Relaxed structures: Cr2Te2BrI

In a sheet of Cr2Te2BrI, one Cr atom in 12 (next to 2 Br and 4 Te) was replaced by Ti or Pb. All runs used one cell of 36 atoms, in which the atoms and the in-plane lattice relaxed.

A sheet of Cr2Te2BrI, spin-polarized, relaxed in PBEsol:
36
Lattice="5.3439 11.3439 0 -10.6878 0 0 0 0 19.0239" pbc="T T F"
I -8.016 0 6.508
I -2.672 0 6.508
I -8.016 3.781 6.508
I -2.672 3.781 6.508
I -2.672 7.563 6.508
I 2.672 7.563 6.508
Cr -8.016 1.891 8.409
Cr -2.672 1.891 8.409
Cr -2.672 5.672 8.409
Cr 2.672 5.672 8.409
Cr -2.672 9.453 8.409
Cr 2.672 9.453 8.409
Te -5.344 1.891 8.938
Te 0 1.891 8.938
Te -5.344 5.672 8.938
Te 0 5.672 8.938
Te -5.344 9.453 8.938
Te 0 9.453 8.938
Te -8.016 0 10.302
Te -2.672 0 10.302
Te -8.016 3.781 10.302
Te -2.672 3.781 10.302
Te -2.672 7.563 10.302
Te 2.672 7.563 10.302
Cr -5.344 0 10.844
Cr 0 0 10.844
Cr -5.344 3.781 10.844
Cr 0 3.781 10.844
Cr -5.344 7.563 10.844
Cr 0 7.563 10.844
Br -5.344 1.891 12.506
Br 0 1.891 12.506
Br -5.344 5.672 12.506
Br 0 5.672 12.506
Br -5.344 9.453 12.506
Br 0 9.453 12.506

A sheet of Cr2Te2BrI, spin-polarized, relaxed in HSE06:
36
Lattice="5.4544 11.5328 0 -10.9087 0 0 0 0 19.0239" pbc="T T F"
I -8.182 0 6.492
I -2.727 0 6.492
I -8.182 3.844 6.492
I -2.727 3.844 6.492
I -2.727 7.689 6.492
I 2.727 7.689 6.492
Cr -8.182 1.922 8.421
Cr -2.727 1.922 8.421
Cr -2.727 5.766 8.421
Cr 2.727 5.766 8.421
Cr -2.727 9.611 8.421
Cr 2.727 9.611 8.421
Te -5.454 1.922 8.901
Te 0 1.922 8.901
Te -5.454 5.766 8.901
Te 0 5.766 8.901
Te -5.454 9.611 8.901
Te 0 9.611 8.901
Te -8.182 0 10.342
Te -2.727 0 10.342
Te -8.182 3.844 10.342
Te -2.727 3.844 10.342
Te -2.727 7.689 10.342
Te 2.727 7.689 10.342
Cr -5.454 0 10.833
Cr 0 0 10.833
Cr -5.454 3.844 10.833
Cr 0 3.844 10.833
Cr -5.454 7.689 10.833
Cr 0 7.689 10.833
Br -5.454 1.922 12.517
Br 0 1.922 12.517
Br -5.454 5.766 12.517
Br 0 5.766 12.517
Br -5.454 9.611 12.517
Br 0 9.611 12.517

Ti substituting for Cr (next to 2 Br and 4 Te) in a sheet of Cr2Te2BrI, 1 in 12, spin-polarized, relaxed in PBEsol:
36
Lattice="5.379 11.3104 0 -10.7581 0 0 0 0 19.0239" pbc="T T F"
I -8.068 0 6.506
I -2.69 0 6.506
I -8.053 3.77 6.514
I -2.705 3.77 6.514
I -2.674 7.541 6.514
I 2.674 7.541 6.514
Cr -8.065 1.888 8.413
Cr -2.693 1.888 8.413
Cr -2.69 5.655 8.421
Cr 2.69 5.655 8.421
Cr -2.686 9.422 8.413
Cr 2.686 9.422 8.413
Te -5.379 1.887 8.907
Te 0 1.878 8.891
Te 0 5.645 8.9
Te -5.379 5.665 8.9
Te -5.379 9.433 8.891
Te 0 9.423 8.907
Te -8.059 0 10.324
Te -2.699 0 10.324
Te -8.068 3.768 10.322
Te -2.691 3.768 10.322
Te -2.689 7.543 10.322
Te 2.689 7.543 10.322
Cr -5.379 0 10.821
Cr -5.379 3.78 10.811
Cr 0 3.768 10.808
Cr -5.379 7.542 10.808
Cr 0 7.53 10.811
Ti 0 0 10.975
Br -5.379 1.89 12.487
Br 0 5.641 12.483
Br -5.379 5.67 12.483
Br 0 9.421 12.487
Br 0 1.907 12.584
Br -5.379 9.404 12.584

Ti substituting for Cr (next to 2 Br and 4 Te) in a sheet of Cr2Te2BrI, 1 in 12, spin-polarized, relaxed in HSE06:
36
Lattice="5.4739 11.5403 0 -10.9478 0 0 0 0 19.0239" pbc="T T F"
I -8.219 0 6.494
I -2.729 0 6.494
I -8.205 3.843 6.489
I -2.742 3.843 6.489
I -2.732 7.697 6.489
I 2.732 7.697 6.489
Cr -8.213 1.922 8.421
Cr -2.735 1.922 8.421
Cr -2.737 5.77 8.411
Cr 2.737 5.77 8.411
Cr -2.739 9.618 8.421
Cr 2.739 9.618 8.421
Te -5.474 1.924 8.883
Te 0 1.919 8.893
Te -5.474 5.768 8.878
Te 0 5.772 8.878
Te -5.474 9.622 8.893
Te 0 9.616 8.883
Te -8.211 3.85 10.334
Te -2.737 3.85 10.334
Te -2.737 7.691 10.334
Te 2.737 7.691 10.334
Te -8.175 0 10.364
Te -2.773 0 10.364
Cr -5.474 0 10.809
Cr -5.474 3.845 10.813
Cr 0 3.868 10.812
Cr -5.474 7.672 10.812
Cr 0 7.695 10.813
Ti 0 0 10.974
Br -5.474 1.931 12.501
Br -5.474 5.765 12.501
Br 0 5.776 12.501
Br 0 9.609 12.501
Br 0 1.99 12.59
Br -5.474 9.55 12.59

Pb substituting for Cr (next to 2 Br and 4 Te) in a sheet of Cr2Te2BrI, 1 in 12, spin-polarized, relaxed in PBEsol:
36
Lattice="5.3576 11.5242 0 -10.7152 0 0 0 0 19.0239" pbc="T T F"
I -8.259 0 6.515
I -2.456 0 6.515
I -8.13 3.836 6.484
I -2.585 3.836 6.484
I -2.772 7.689 6.484
I 2.772 7.689 6.484
Cr -2.679 5.762 8.347
Cr 2.679 5.762 8.347
Cr -8.114 1.934 8.377
Cr -2.601 1.934 8.377
Cr -2.756 9.591 8.377
Cr 2.756 9.591 8.377
Te -5.358 1.91 8.758
Te 0 9.614 8.758
Te -5.358 5.727 8.877
Te 0 5.797 8.877
Te 0 1.95 9.132
Te -5.358 9.575 9.132
Te -7.947 0 10.231
Te -2.768 0 10.231
Te -8.046 3.859 10.233
Te -2.669 3.859 10.233
Te -2.688 7.666 10.233
Te 2.688 7.666 10.233
Cr -5.358 0 10.635
Cr -5.358 3.758 10.703
Cr 0 7.766 10.703
Cr 0 4.001 10.886
Cr -5.358 7.524 10.886
Pb 0 0 11.699
Br -5.358 1.867 12.341
Br 0 9.657 12.341
Br -5.358 5.532 12.424
Br 0 5.992 12.424
Br 0 2.682 12.951
Br -5.358 8.842 12.951

Pb substituting for Cr (next to 2 Br and 4 Te) in a sheet of Cr2Te2BrI, 1 in 12, spin-polarized, relaxed in HSE06:
36
Lattice="5.4772 11.6855 0 -10.9545 0 0 0 0 19.0239" pbc="T T F"
I -8.316 3.897 6.446
I -2.638 3.897 6.446
I -2.839 7.788 6.446
I 2.839 7.788 6.446
I -8.443 0 6.48
I -2.511 0 6.48
Cr -2.739 5.843 8.343
Cr 2.739 5.843 8.343
Cr -8.288 1.965 8.369
Cr -2.667 1.965 8.369
Cr -2.811 9.721 8.369
Cr 2.811 9.721 8.369
Te -5.477 1.94 8.719
Te 0 9.745 8.719
Te -5.477 5.809 8.847
Te 0 5.876 8.847
Te 0 1.975 9.129
Te -5.477 9.711 9.129
Te -8.126 0 10.257
Te -2.828 0 10.257
Te -8.22 3.914 10.269
Te -2.734 3.914 10.269
Te -2.743 7.771 10.269
Te 2.743 7.771 10.269
Cr -5.477 0 10.635
Cr -5.477 3.808 10.708
Cr 0 7.878 10.708
Cr 0 4.078 10.907
Cr -5.477 7.608 10.907
Pb 0 0 11.693
Br -5.477 1.89 12.363
Br 0 9.796 12.363
Br -5.477 5.592 12.461
Br 0 6.093 12.461
Br 0 2.709 12.973
Br -5.477 8.977 12.973
